Relaxed structures from a DFT study of an O vacancy near the interface of amorphous Al2O3 on amorphous In3GaZn2O8

They can include metastable forms and reference structures, such as a clean host or a free molecule. Learned potentials proposed many of the starting structures, and made any amorphous part.

A periodic cell (Al52Ga10In30O157Zn20, charge +1, net moment 1 μB), relaxed in HSE06:
269
Lattice="11 0 0 0 11 0 0 0 26.1985" pbc="T T T"
O 7.531 9.463 0.246
O 0.318 10.056 0.206
In 8.237 3.519 0.394
In 2.576 3.761 0.648
O 5.521 7.172 0.592
Zn 6.912 0.221 0.801
Zn 3.58 0.348 0.77
O 9.235 5.17 1.013
Ga 5.734 5.295 1.041
O 5.985 3.197 1.134
In 3.461 7.466 1.101
O 1.309 7.709 1.14
In 9.376 9.092 1.081
O 3.863 5.225 1.415
In 0.095 6.009 1.407
Zn 0.055 2.43 1.605
O 9.185 2.264 1.713
O 3.262 9.676 1.743
O 3.29 2.045 1.913
Zn 1.326 9.71 1.949
O 1.043 3.993 2.268
O 5.847 0.133 2.433
O 9.459 7.491 2.404
O 0.861 0.809 2.566
O 8.853 10.505 2.579
O 6.523 5.676 2.748
Zn 8.462 5.732 2.71
In 5.352 2.132 2.769
O 3.924 7.272 3.153
Zn 4.126 5.177 3.417
Ga 10.326 0.106 3.488
Ga 2.34 1.552 3.474
Zn 8.877 2.72 3.542
O 0.575 6.516 3.616
O 0.243 9.453 3.63
In 4.263 9.46 3.572
O 7.162 1.969 3.947
O 9.439 4.508 4.018
Ga 10.203 7.743 4.109
O 4.727 3.507 4.176
O 6.135 8.945 4.195
In 7.255 10.713 4.151
O 3.51 0.356 4.286
In 0.647 4.452 4.308
Zn 2.324 7.113 4.295
O 10.04 1.484 4.621
In 6.423 6.92 4.572
O 2.671 5.279 4.837
O 1.764 2.593 4.89
O 8.537 7.152 5.002
O 2.947 8.713 5.23
Zn 1.187 9.504 5.37
In 6.302 2.896 5.608
O 8.793 10.19 5.613
O 6.845 5.009 5.674
O 10.832 8.123 5.894
Zn 4.302 0.538 6.04
O 6.32 0.515 5.98
In 8.951 5.011 6.04
In 3.103 3.893 6.219
O 0.103 4.864 6.289
O 5.19 6.985 6.286
In 9.149 1.063 6.484
Zn 1.15 1.611 6.523
O 4.505 2.418 6.616
O 8.114 2.963 6.746
In 8.869 8.423 6.831
O 1.184 10.676 6.857
Zn 0.368 6.592 7.048
In 3.894 8.291 7.12
Zn 5.849 5.487 7.298
O 10.597 2.001 7.542
O 9.339 6.434 7.634
O 4.293 10.332 7.621
O 2.116 2.838 7.774
O 1.789 7.778 7.856
O 7.179 8.789 7.987
In 6.435 10.791 7.976
O 4.164 4.736 8.085
Ga 0.936 9.482 8.198
O 8.355 0.586 8.408
In 3.998 2.573 8.709
In 7.757 2.796 8.832
O 10.198 9.165 8.788
O 5.931 1.732 8.9
O 6.829 4.83 8.908
In 0.357 3.014 9.121
Zn 8.625 5.626 9.242
O 4.365 8.076 9.238
O 9.422 3.864 9.757
Zn 2.269 7.501 9.783
O 1.838 9.688 9.813
In 3.955 10.138 9.844
In 6.557 8.217 9.881
In 4.852 5.239 10.031
O 3.293 1.133 10.107
In 9.274 0.129 10.189
O 6.051 10.252 10.177
Ga 10.161 8.079 10.332
O 10.887 1.352 10.423
O 8.504 7.242 10.389
O 1.786 3.7 10.451
O 0.519 6.903 10.615
Zn 1.518 0.436 10.664
O 4.646 3.302 10.716
Zn 5.933 1.58 10.896
O 7.926 1.702 10.859
O 3.206 6.311 11.016
O 6.002 6.569 11.108
O 9.84 9.553 11.501
Ga 3.062 2.753 11.583
In 1.453 5.31 11.811
In 9.068 3.054 11.859
O 3.689 9.573 12.045
Zn 7.83 6.528 12.133
In 4.439 7.577 12.222
O 2.06 1.282 12.424
O 10.901 3.725 12.524
O 8.007 4.674 12.639
O 5.286 1.289 12.698
O 6.209 8.609 12.664
O 2.848 4.064 12.883
Zn 5.494 10.392 12.853
O 9.893 1.343 13.239
Ga 0.583 2.006 13.164
Ga 9.891 9.072 13.298
O 8.675 7.685 13.499
In 2.269 9.969 13.512
O 0.682 5.806 13.789
O 0.639 8.56 13.751
O 3.669 7.005 13.983
Zn 3.978 4.992 14.089
Ga 5.834 2.192 14.181
O 5.681 4.037 14.19
Al 10.924 4.317 14.229
Al 7.526 4.303 14.303
O 7.668 2.495 14.438
In 7.045 8.467 14.576
O 6.341 10.424 14.682
O 0.845 2.911 14.751
Al 0.729 7.163 14.854
O 9.505 10.014 14.864
O 9.409 4.549 15.064
In 9.112 1.139 15.203
O 7.277 5.751 15.4
O 2.967 9.289 15.476
O 10.217 7.271 15.829
Al 3.642 7.512 15.772
O 5.234 1.604 15.879
Al 8.955 6.019 16.019
O 5.595 7.66 15.959
O 4.054 5.689 16.079
O 1.916 6.781 16.058
Al 6.126 0.088 16.268
Al 9.771 8.964 16.285
O 2.926 3.445 16.391
Al 1.219 2.589 16.501
Al 5.766 5.823 16.454
Al 1.966 10.304 16.493
O 8.09 8.443 16.599
O 1.997 1.005 16.71
O 10.358 2.044 16.691
Al 2.378 5.13 16.699
O 7.799 0.426 16.768
Al 4.507 2.869 16.943
O 0.34 9.639 16.948
O 0.589 4.304 17.015
O 5.76 4.133 17.246
Al 9.793 3.586 17.393
O 5.48 9.845 17.364
Al 6.549 8.276 17.474
O 8.881 5.163 17.57
O 3.766 7.767 17.824
O 8.069 2.876 17.854
O 6.606 6.414 17.984
Al 7.27 4.421 18.141
O 2.642 10.215 18.188
Al 7.911 1.217 18.34
O 4.197 1.961 18.415
O 2.474 5.314 18.448
Al 4.145 9.357 18.391
Al 2.543 1.108 18.698
O 1.412 2.527 18.686
Al 0.769 9.586 18.725
Al 2.675 6.959 18.953
Al 1.052 4.362 19.062
O 6.47 0.599 19.172
O 10.225 3.489 19.19
O 1.293 7.992 19.188
O 6.785 8.56 19.234
O 9.333 0.86 19.344
O 10.109 9.092 19.288
O 0.818 0.193 19.518
Al 10.885 1.828 19.493
O -0.001 5.758 19.457
Al 7.175 6.822 19.7
O 7.477 4.741 19.884
Al 10.617 7.43 19.934
Al 5.064 1.54 19.957
Al 9.4 5.044 19.957
O 8.883 6.819 20.042
O 4.51 9.36 20.157
Al 6.355 10.002 20.313
Al 9.436 10.356 20.279
O 3.333 0.874 20.379
O 3.414 6.783 20.54
O 1.816 4.289 20.865
O 5.904 6.401 20.877
O 5.88 2.84 20.959
O 7.94 10.228 21.088
O 0.45 1.897 21.222
Al 6.103 4.643 21.327
Al 4.797 7.762 21.326
O 5.535 0.377 21.382
Al 0.942 0.192 21.463
O 2.053 9.822 21.533
Al 3.767 10.491 21.487
O 9.8 4.643 21.632
Al 2.906 5.487 21.615
O 0.101 7.443 21.639
O 10.396 10.414 21.724
O 6.14 8.8 21.961
Al 1.34 3.097 22.073
O 4.325 4.578 22.199
Al 6.475 1.69 22.304
Al 1.663 8.154 22.391
Al 0.066 5.759 22.523
O 3.582 8.276 22.586
O 8.134 2.296 22.689
Al 7.513 9.585 22.675
O 7.144 4.855 22.832
O 1.846 6.295 22.769
O 2.727 2.421 23.001
Al 8.782 4.1 22.978
O 0.599 4.042 23.317
O 3.942 10.924 23.288
O 0.987 0.426 23.409
Al 10.415 10 23.423
Al 4.108 3.404 23.511
O 8.943 8.907 23.466
O 6.983 0.091 23.563
O 5.548 2.387 23.683
O 9.775 5.889 23.767
Al 2.613 0.868 23.874
O 0.71 8.812 23.858
O 4.968 6.449 24.052
Al 6.509 5.769 24.232
Al 4.097 7.907 24.216
Al 8.52 1.519 24.26
Al 5.37 10.811 24.343
Al 9.204 7.384 24.413
O 9.803 0.323 24.55
O 9.312 3.355 24.596
O 7.506 7.128 24.827
O 5.339 9.106 24.805
Al 0.049 3.825 24.955
O 3.981 3.388 25.293
O 2.772 8.037 25.348
Al 0.496 0.589 25.356
O 2.311 0.6 25.544
O 7.431 1.789 25.646
Al 5.657 2.581 25.587
O 6.567 4.63 25.582
Al 0.973 8.404 25.623
O 5.155 0.763 25.828
O 0.417 2.307 25.846
O 10.216 7.776 25.792
Al 6.5 8.217 25.811
O 0.999 4.917 25.964

A periodic cell (Al52Ga10In30O157Zn20), relaxed in HSE06:
269
Lattice="11 0 0 0 11 0 0 0 26.1985" pbc="T T T"
O 7.538 9.464 0.236
O 0.326 10.054 0.2
In 8.236 3.524 0.391
In 2.575 3.759 0.647
O 5.523 7.173 0.586
Zn 6.938 0.225 0.816
Zn 3.591 0.346 0.775
O 9.235 5.174 1.009
Ga 5.734 5.295 1.037
O 5.982 3.197 1.128
In 3.464 7.469 1.1
O 1.312 7.708 1.136
In 9.381 9.093 1.077
O 3.862 5.227 1.405
In 0.096 6.007 1.411
Zn 0.052 2.426 1.61
O 9.181 2.269 1.706
O 3.26 9.676 1.744
O 3.285 2.046 1.906
Zn 1.325 9.716 1.953
O 1.038 3.994 2.262
O 5.848 0.139 2.424
O 9.454 7.493 2.394
O 0.857 0.805 2.565
O 8.845 10.514 2.559
O 6.524 5.679 2.735
Zn 8.461 5.733 2.712
In 5.347 2.136 2.769
O 3.917 7.272 3.149
Zn 4.12 5.184 3.414
Ga 10.312 0.101 3.491
Ga 2.337 1.556 3.473
Zn 8.868 2.726 3.539
O 0.562 6.514 3.604
O 0.232 9.452 3.622
In 4.249 9.458 3.584
O 7.153 1.977 3.94
O 9.434 4.511 4.016
Ga 10.189 7.741 4.107
O 4.728 3.519 4.163
O 6.128 8.95 4.183
In 7.245 10.722 4.159
O 3.522 0.369 4.276
In 0.641 4.45 4.309
Zn 2.308 7.113 4.288
O 10.025 1.49 4.606
In 6.418 6.922 4.568
O 2.66 5.281 4.82
O 1.759 2.599 4.876
O 8.525 7.162 4.988
O 2.92 8.716 5.215
Zn 1.162 9.504 5.382
In 6.297 2.908 5.608
O 8.801 10.199 5.59
O 6.842 5.023 5.664
O 10.813 8.124 5.881
Zn 4.308 0.544 6.041
O 6.331 0.529 5.986
In 8.946 5.003 6.05
In 3.099 3.921 6.228
O 0.097 4.89 6.279
O 5.154 6.972 6.252
In 9.143 1.075 6.485
Zn 1.151 1.624 6.526
O 4.501 2.429 6.602
O 8.099 2.979 6.741
In 8.853 8.436 6.83
O 1.134 10.689 6.854
Zn 0.349 6.609 7.06
In 3.877 8.281 7.112
Zn 5.848 5.506 7.3
O 10.583 2.08 7.482
O 9.326 6.447 7.626
O 4.302 10.303 7.57
O 2.108 2.861 7.748
O 1.761 7.804 7.849
O 7.164 8.782 7.983
In 6.419 10.794 7.996
O 4.146 4.76 8.058
Ga 0.908 9.513 8.217
O 8.344 0.594 8.394
In 3.993 2.578 8.697
In 7.755 2.816 8.844
O 10.156 9.183 8.773
O 5.941 1.76 8.922
O 6.798 4.857 8.903
In 0.345 3.067 9.094
Zn 8.6 5.635 9.236
O 4.365 8.063 9.215
O 9.409 3.883 9.704
Zn 2.187 7.552 9.798
O 1.795 9.68 9.833
In 3.932 10.107 9.84
O 3.284 1.047 9.891
In 6.532 8.206 9.894
In 4.754 5.291 10.023
In 9.253 0.138 10.185
O 6.031 10.236 10.155
O 10.867 1.357 10.319
O 1.765 3.891 10.349
Ga 10.089 8.111 10.325
O 8.453 7.239 10.393
Zn 1.547 0.534 10.615
O 0.444 6.955 10.616
O 4.56 3.33 10.692
Zn 5.917 1.638 10.915
O 7.944 1.717 10.88
O 3.138 6.399 11.016
O 5.948 6.562 11.13
O 9.792 9.558 11.514
Ga 2.935 2.999 11.577
In 1.329 5.411 11.842
In 9.203 3.003 11.857
Zn 7.797 6.441 12.123
O 3.599 9.603 12.114
O 2.102 1.507 12.228
In 4.382 7.615 12.24
O 10.863 3.946 12.43
O 7.984 4.599 12.626
O 5.314 1.289 12.7
O 6.167 8.636 12.652
O 2.848 4.277 12.862
Zn 5.411 10.398 12.877
O 10.004 1.414 13.305
Ga 9.887 8.997 13.294
O 8.638 7.637 13.485
Ga 0.843 1.381 13.551
In 2.127 9.989 13.58
O 0.614 8.441 13.748
O 0.756 5.714 13.955
O 3.694 7.039 14.027
Zn 4.014 5.045 14.102
Ga 5.828 2.174 14.192
O 5.678 4.019 14.225
Al 10.978 4.174 14.158
Al 7.535 4.25 14.291
O 7.658 2.453 14.463
In 7.036 8.475 14.553
O 0.937 2.805 14.739
O 6.319 10.421 14.688
O 9.507 9.987 14.837
Al 0.733 7.112 14.924
O 9.471 4.441 15.081
In 9.116 1.125 15.202
O 7.319 5.697 15.406
O 2.965 9.285 15.497
Al 3.652 7.527 15.798
O 5.231 1.592 15.896
O 10.197 7.25 15.86
Al 9.009 5.927 15.987
O 5.623 7.648 15.964
O 4.072 5.695 16.1
O 1.933 6.81 16.145
Al 6.131 0.08 16.274
Al 9.761 8.957 16.276
O 2.947 3.445 16.412
Al 5.794 5.813 16.447
Al 1.25 2.586 16.514
Al 1.965 10.313 16.492
O 8.076 8.513 16.599
O 10.392 2.015 16.704
Al 2.4 5.131 16.708
O 7.805 0.421 16.771
O 2.034 1.009 16.775
O 0.333 9.644 16.946
Al 4.527 2.868 16.954
O 0.615 4.283 17.038
O 5.776 4.128 17.258
Al 9.813 3.564 17.374
O 5.481 9.846 17.377
Al 6.56 8.277 17.471
O 8.911 5.143 17.576
O 8.084 2.864 17.849
O 3.806 7.756 17.85
O 6.638 6.406 17.98
Al 7.294 4.415 18.134
O 2.637 10.192 18.202
Al 7.923 1.208 18.338
O 4.216 1.963 18.43
Al 4.15 9.354 18.399
O 2.496 5.3 18.465
Al 2.559 1.105 18.696
O 1.431 2.522 18.725
Al 0.779 9.577 18.719
Al 2.688 6.95 18.95
Al 1.065 4.351 19.055
O 6.485 0.593 19.182
O 10.232 3.476 19.188
O 1.303 7.982 19.189
O 6.794 8.553 19.239
O 10.121 9.08 19.296
O 9.339 0.853 19.351
O 0.816 0.18 19.53
Al 10.895 1.821 19.495
O 0.015 5.747 19.461
Al 7.19 6.816 19.691
O 7.489 4.728 19.883
Al 9.414 5.029 19.944
Al 10.629 7.419 19.93
Al 5.076 1.532 19.962
O 8.896 6.805 20.041
O 4.523 9.356 20.166
Al 6.368 9.996 20.31
Al 9.449 10.348 20.279
O 3.345 0.862 20.383
O 3.42 6.782 20.546
O 1.82 4.287 20.878
O 5.916 6.394 20.872
O 5.889 2.834 20.965
O 7.952 10.218 21.091
O 0.452 1.887 21.233
Al 6.119 4.638 21.317
Al 4.809 7.757 21.323
O 5.548 0.37 21.39
Al 0.948 0.183 21.457
O 2.061 9.816 21.541
Al 3.776 10.481 21.491
O 9.809 4.635 21.629
Al 2.914 5.483 21.617
O 0.112 7.434 21.638
O 10.403 10.406 21.73
O 6.151 8.79 21.97
Al 1.344 3.091 22.075
O 4.334 4.573 22.199
Al 6.484 1.686 22.305
Al 1.672 8.146 22.391
Al 0.076 5.75 22.517
O 3.593 8.274 22.586
O 8.142 2.292 22.691
Al 7.524 9.581 22.676
O 7.153 4.851 22.83
O 1.856 6.29 22.776
O 2.733 2.413 23.001
Al 8.792 4.097 22.975
O 0.604 4.034 23.32
O 3.951 10.919 23.292
O 0.992 0.416 23.418
Al 10.427 9.998 23.428
Al 4.115 3.398 23.507
O 8.953 8.905 23.47
O 6.995 0.086 23.567
O 5.554 2.38 23.684
O 9.783 5.885 23.761
Al 2.619 0.861 23.877
O 0.717 8.803 23.857
O 4.976 6.446 24.049
Al 6.516 5.767 24.226
Al 4.105 7.905 24.215
Al 8.523 1.514 24.262
Al 5.38 10.809 24.346
Al 9.212 7.38 24.411
O 9.808 0.322 24.553
O 9.316 3.354 24.596
O 7.513 7.125 24.823
O 5.346 9.103 24.804
Al 0.051 3.823 24.957
O 3.984 3.386 25.289
O 2.78 8.037 25.346
Al 0.504 0.589 25.357
O 2.319 0.602 25.548
O 7.435 1.788 25.647
Al 5.658 2.574 25.588
O 6.571 4.631 25.578
Al 0.979 8.4 25.622
O 5.159 0.76 25.827
O 0.421 2.306 25.848
O 10.221 7.774 25.79
Al 6.508 8.215 25.809
O 1 4.919 25.961

A periodic cell (Al52Ga10In30O157Zn20), relaxed in HSE06:
269
Lattice="11 0 0 0 11 0 0 0 26.1985" pbc="T T T"
O 7.539 9.461 0.237
O 0.322 10.054 0.2
In 8.238 3.515 0.387
In 2.579 3.756 0.647
O 5.526 7.174 0.589
Zn 6.925 0.219 0.804
Zn 3.585 0.344 0.768
O 9.242 5.164 1.004
Ga 5.738 5.294 1.034
O 5.985 3.189 1.125
In 3.465 7.466 1.095
O 1.313 7.707 1.131
In 9.382 9.091 1.078
O 3.867 5.223 1.405
In 0.099 6.006 1.401
Zn 0.055 2.416 1.606
O 9.184 2.261 1.706
O 3.264 9.675 1.739
O 3.289 2.04 1.907
Zn 1.328 9.714 1.948
O 1.047 3.981 2.257
O 5.853 0.13 2.424
O 9.461 7.486 2.391
O 0.863 0.801 2.572
O 8.856 10.506 2.571
O 6.534 5.674 2.732
Zn 8.472 5.722 2.706
In 5.354 2.128 2.766
O 3.925 7.27 3.142
Zn 4.134 5.18 3.413
Ga 10.323 0.095 3.501
Ga 2.345 1.55 3.476
Zn 8.877 2.715 3.539
O 0.575 6.507 3.595
O 0.243 9.445 3.62
In 4.264 9.455 3.571
O 7.162 1.967 3.939
O 9.445 4.501 4.011
Ga 10.204 7.733 4.101
O 4.74 3.513 4.16
O 6.142 8.946 4.182
In 7.26 10.716 4.157
O 3.529 0.36 4.276
In 0.653 4.444 4.298
Zn 2.321 7.108 4.283
O 10.036 1.485 4.618
In 6.44 6.918 4.559
O 2.671 5.274 4.818
O 1.768 2.592 4.885
O 8.544 7.153 4.989
O 2.936 8.712 5.21
Zn 1.181 9.501 5.372
In 6.304 2.896 5.605
O 8.815 10.194 5.599
O 6.862 5.008 5.654
O 10.838 8.111 5.876
Zn 4.317 0.529 6.041
O 6.342 0.524 5.984
In 8.963 4.992 6.044
In 3.097 3.915 6.233
O 5.167 6.954 6.231
O 0.116 4.873 6.271
In 9.159 1.065 6.498
Zn 1.154 1.628 6.537
O 4.499 2.419 6.594
O 8.107 2.965 6.747
In 8.885 8.423 6.832
O 1.136 10.688 6.845
Zn 0.37 6.592 7.052
In 3.898 8.266 7.099
Zn 5.864 5.495 7.28
O 10.588 2.082 7.506
O 9.345 6.42 7.626
O 4.318 10.29 7.572
O 2.115 2.855 7.775
O 1.786 7.783 7.838
O 4.16 4.752 8.041
O 7.18 8.766 7.956
In 6.449 10.78 7.981
Ga 0.922 9.492 8.194
O 8.371 0.585 8.417
In 4.01 2.562 8.689
O 10.181 9.136 8.744
In 7.756 2.813 8.843
O 5.949 1.746 8.901
O 6.814 4.853 8.893
In 0.348 3.041 9.127
Zn 8.614 5.629 9.24
O 4.407 8.026 9.189
O 9.406 3.874 9.771
Zn 2.188 7.543 9.791
O 1.821 9.658 9.804
In 3.966 10.078 9.834
O 3.337 1.042 9.935
In 6.554 8.198 9.867
In 4.771 5.317 9.99
O 6.073 10.235 10.131
In 9.26 0.166 10.234
Ga 10.101 8.105 10.318
O 10.922 1.33 10.359
O 1.736 3.885 10.4
O 8.464 7.234 10.389
Zn 1.599 0.474 10.637
O 0.444 6.927 10.608
O 4.58 3.355 10.669
Zn 5.898 1.552 10.882
O 7.916 1.729 10.869
O 3.148 6.393 11.006
O 5.959 6.569 11.123
O 9.781 9.552 11.497
Ga 2.994 3.005 11.569
In 1.361 5.419 11.845
In 9.072 3.059 11.891
O 3.654 9.607 12.033
Zn 7.773 6.524 12.147
O 2.117 1.526 12.248
In 4.392 7.628 12.232
O 10.909 3.7 12.543
O 5.327 1.289 12.69
O 8.029 4.683 12.692
O 6.187 8.626 12.669
O 2.829 4.258 12.886
Zn 5.391 10.386 12.893
O 9.897 1.339 13.223
Ga 0.627 1.921 13.181
Ga 9.891 9.031 13.295
O 8.643 7.666 13.507
In 2.138 10.119 13.553
O 0.598 8.48 13.746
O 0.614 5.782 13.834
O 3.721 7.006 14.009
Zn 4.034 5.038 14.102
Ga 5.847 2.167 14.185
O 5.688 4.014 14.209
Al 10.922 4.26 14.248
Al 7.523 4.279 14.338
O 7.681 2.476 14.451
In 7.035 8.488 14.573
O 6.307 10.431 14.694
O 0.87 2.867 14.757
Al 0.706 7.144 14.884
O 9.474 9.993 14.853
In 9.131 1.112 15.195
O 9.433 4.481 15.16
O 7.293 5.712 15.445
O 3.003 9.241 15.542
Al 3.643 7.519 15.779
O 5.242 1.606 15.891
O 10.202 7.256 15.875
O 5.617 7.652 15.98
O 4.066 5.689 16.105
Al 8.965 5.992 16.057
O 1.916 6.755 16.064
Al 6.12 0.085 16.283
Al 9.764 8.962 16.284
O 2.935 3.436 16.397
Al 1.234 2.572 16.506
Al 5.772 5.828 16.483
Al 1.97 10.303 16.45
O 8.084 8.467 16.614
O 10.371 2.018 16.7
Al 2.393 5.12 16.702
O 7.799 0.42 16.767
O 2.022 1.002 16.769
Al 4.516 2.869 16.949
O 0.332 9.645 16.935
O 0.601 4.283 17.026
O 5.759 4.133 17.275
Al 9.798 3.579 17.362
O 5.482 9.847 17.39
Al 6.552 8.28 17.484
O 8.898 5.164 17.626
O 8.072 2.874 17.838
O 3.796 7.736 17.859
O 6.621 6.409 18.005
Al 7.276 4.416 18.154
O 2.624 10.192 18.193
Al 7.918 1.217 18.33
O 4.205 1.958 18.42
Al 4.129 9.345 18.382
O 2.481 5.298 18.456
Al 2.546 1.097 18.68
O 1.422 2.522 18.712
Al 0.783 9.579 18.702
Al 2.679 6.942 18.959
Al 1.053 4.349 19.052
O 6.48 0.605 19.177
O 10.226 3.478 19.179
O 1.297 7.982 19.183
O 6.798 8.559 19.247
O 9.332 0.857 19.344
O 10.118 9.082 19.282
O 0.807 0.18 19.523
Al 10.887 1.823 19.487
O 0.011 5.75 19.46
Al 7.186 6.825 19.708
O 7.478 4.726 19.9
Al 9.407 5.034 19.934
Al 10.627 7.424 19.927
Al 5.064 1.536 19.954
O 8.892 6.81 20.049
O 4.514 9.355 20.157
Al 6.36 10.004 20.303
Al 9.444 10.348 20.268
O 3.333 0.864 20.376
O 3.413 6.776 20.551
O 1.817 4.285 20.875
O 5.909 6.399 20.882
O 5.875 2.837 20.962
O 7.947 10.224 21.084
O 0.446 1.887 21.226
Al 6.112 4.64 21.322
Al 4.8 7.763 21.318
Al 0.943 0.182 21.444
O 5.539 0.373 21.382
O 2.057 9.816 21.538
Al 3.77 10.484 21.48
O 9.803 4.636 21.622
Al 2.908 5.48 21.623
O 0.111 7.436 21.634
O 10.399 10.404 21.72
O 6.143 8.797 21.967
Al 1.339 3.088 22.07
O 4.329 4.573 22.205
Al 6.477 1.688 22.297
Al 1.668 8.145 22.389
Al 0.069 5.75 22.511
O 3.587 8.269 22.586
O 8.135 2.291 22.684
Al 7.521 9.582 22.667
O 7.148 4.849 22.833
O 1.847 6.287 22.778
O 2.728 2.411 23
Al 8.788 4.095 22.969
O 0.598 4.031 23.315
O 3.946 10.916 23.284
O 0.985 0.414 23.413
Al 10.424 9.998 23.418
Al 4.11 3.393 23.507
O 8.95 8.905 23.462
O 6.993 0.087 23.561
O 5.55 2.375 23.682
O 9.78 5.885 23.757
Al 2.613 0.855 23.869
O 0.713 8.804 23.855
O 4.973 6.445 24.061
Al 6.515 5.766 24.228
Al 4.104 7.905 24.213
Al 8.516 1.508 24.253
Al 5.376 10.808 24.337
Al 9.211 7.381 24.406
O 9.802 0.318 24.547
O 9.313 3.352 24.59
O 7.513 7.125 24.821
O 5.345 9.104 24.802
Al 0.049 3.819 24.953
Al 0.498 0.586 25.35
O 3.984 3.381 25.29
O 2.778 8.039 25.343
O 2.314 0.597 25.541
O 7.433 1.783 25.642
Al 5.657 2.569 25.585
O 6.574 4.631 25.581
Al 0.977 8.401 25.618
O 5.157 0.755 25.823
O 0.416 2.301 25.843
O 10.22 7.772 25.787
Al 6.507 8.215 25.806
O 1.003 4.913 25.958
